Relaxed structures: Fm-3m Au(100) on Pnnm FeSe2(101)

4 cells of Au(100) on 1 of FeSe2(101), with [01-1] along [010]; the film is strained by +2.5% and −1.2% in the plane and −1.3% along its normal. The learned potential PET-MAD placed the film on the substrate, for up to three pairs of terminations. DFT then relaxed up to 6 Å on each side of the interface, with the rest of the substrate held and the rest of the film rigid, and the same atoms of each slab alone.

The interface (Au24Fe16Se32), relaxed in r2SCAN+rVV10:
72
Lattice="5.745 0 0 0 5.9593 0 0 0 48" pbc="T T F"
Se 2.106 2.134 7.182
Se 0.755 5.115 7.18
Fe 2.791 0.012 7.906
Fe 0.078 2.991 7.905
Se 4.98 0.79 8.281
Se 3.631 3.77 8.279
Se 2.111 0.094 10.03
Se 0.758 3.074 10.03
Fe 0.002 0.926 10.591
Fe 2.87 3.907 10.591
Se 3.629 1.742 11.204
Se 4.986 4.72 11.205
Se 0.75 0.949 12.839
Se 2.122 3.929 12.839
Fe 2.873 1.764 13.449
Fe 0 4.744 13.449
Se 4.995 2.579 14.059
Se 3.623 5.559 14.059
Se 2.122 1.788 15.698
Se 0.75 4.768 15.698
Fe 0 2.603 16.308
Fe 2.873 5.583 16.308
Se 4.995 0.439 16.919
Se 3.623 3.418 16.919
Se 0.75 2.627 18.557
Se 2.122 5.607 18.557
Fe 0 0.463 19.167
Fe 2.873 3.442 19.167
Se 3.623 1.278 19.778
Se 4.995 4.257 19.778
Se 0.75 0.487 21.416
Se 2.122 3.466 21.416
Fe 2.873 1.302 22.026
Fe 0 4.281 22.026
Se 4.995 2.117 22.637
Se 3.623 5.096 22.637
Se 2.118 1.329 24.272
Se 0.754 4.309 24.272
Fe 0.005 2.146 24.885
Fe 2.867 5.125 24.885
Se 4.987 0.001 25.482
Se 3.63 2.981 25.482
Se 0.788 2.211 27.156
Se 2.084 5.192 27.156
Fe 5.696 0.056 27.672
Fe 2.92 3.036 27.672
Se 3.654 0.919 28.253
Se 4.962 3.898 28.252
Au 0.038 0.627 30.422
Au 2.825 3.606 30.423
Au 2.817 0.635 30.598
Au 0.045 3.614 30.599
Au 4.31 2.147 32.56
Au 1.43 2.15 32.562
Au 1.432 5.13 32.562
Au 4.297 5.127 32.56
Au 2.864 0.67 34.568
Au 5.738 0.667 34.599
Au 2.868 3.647 34.598
Au 5.742 3.65 34.568
Au 1.43 2.159 36.604
Au 4.303 2.159 36.604
Au 1.43 5.139 36.604
Au 4.303 5.139 36.604
Au 2.863 0.662 38.648
Au 5.735 0.662 38.648
Au 2.863 3.642 38.648
Au 5.735 3.642 38.648
Au 1.429 2.154 40.659
Au 4.301 2.154 40.659
Au 1.429 5.133 40.659
Au 4.301 5.133 40.659

The strained slab of Fm-3m Au(100) alone (Au24), relaxed in r2SCAN+rVV10:
24
Lattice="5.745 0 0 0 5.9593 0 0 0 24" pbc="T T F"
Au 2.871 0.71 6.977
Au 5.743 0.711 6.977
Au 2.871 3.685 6.977
Au 5.744 3.685 6.977
Au 1.432 2.198 8.971
Au 4.304 2.198 8.971
Au 1.432 5.178 8.966
Au 4.305 5.177 8.966
Au 2.864 0.708 10.997
Au 5.737 0.708 10.997
Au 2.864 3.69 10.997
Au 5.737 3.69 10.997
Au 1.425 2.199 13.016
Au 4.298 2.199 13.016
Au 1.425 5.179 13.016
Au 4.298 5.179 13.016
Au 2.858 0.702 15.059
Au 5.731 0.702 15.059
Au 2.858 3.682 15.059
Au 5.731 3.682 15.059
Au 1.424 2.193 17.07
Au 4.297 2.193 17.07
Au 1.424 5.173 17.07
Au 4.297 5.173 17.07
